Relaxed structures: Fm-3m Xe(111) on P63/mmc BN(0001)

1 cell of Xe(111) on 3 of BN(0001), with [1-10] along [1-100]; the film is strained by +0.1% and +0.1% in the plane and +0.1% along its normal. The learned potential PET-MAD placed the film on the substrate, for up to three pairs of terminations. DFT then relaxed up to 6 Å on each side of the interface, with the rest of the substrate held and the rest of the film rigid, and the same atoms of each slab alone.

The strained slab of Fm-3m Xe(111) alone (Xe6), relaxed in r2SCAN+rVV10:
6
Lattice="0 4.3341 0 -3.7534 -2.1671 0 0 0 32" pbc="T T F"
Xe -2.482 0.12 7.033
Xe -1.208 2.296 10.625
Xe -3.69 -2.042 14.212
Xe -2.439 0.125 17.749
Xe -1.197 2.29 21.352
Xe -3.711 -2.049 24.967
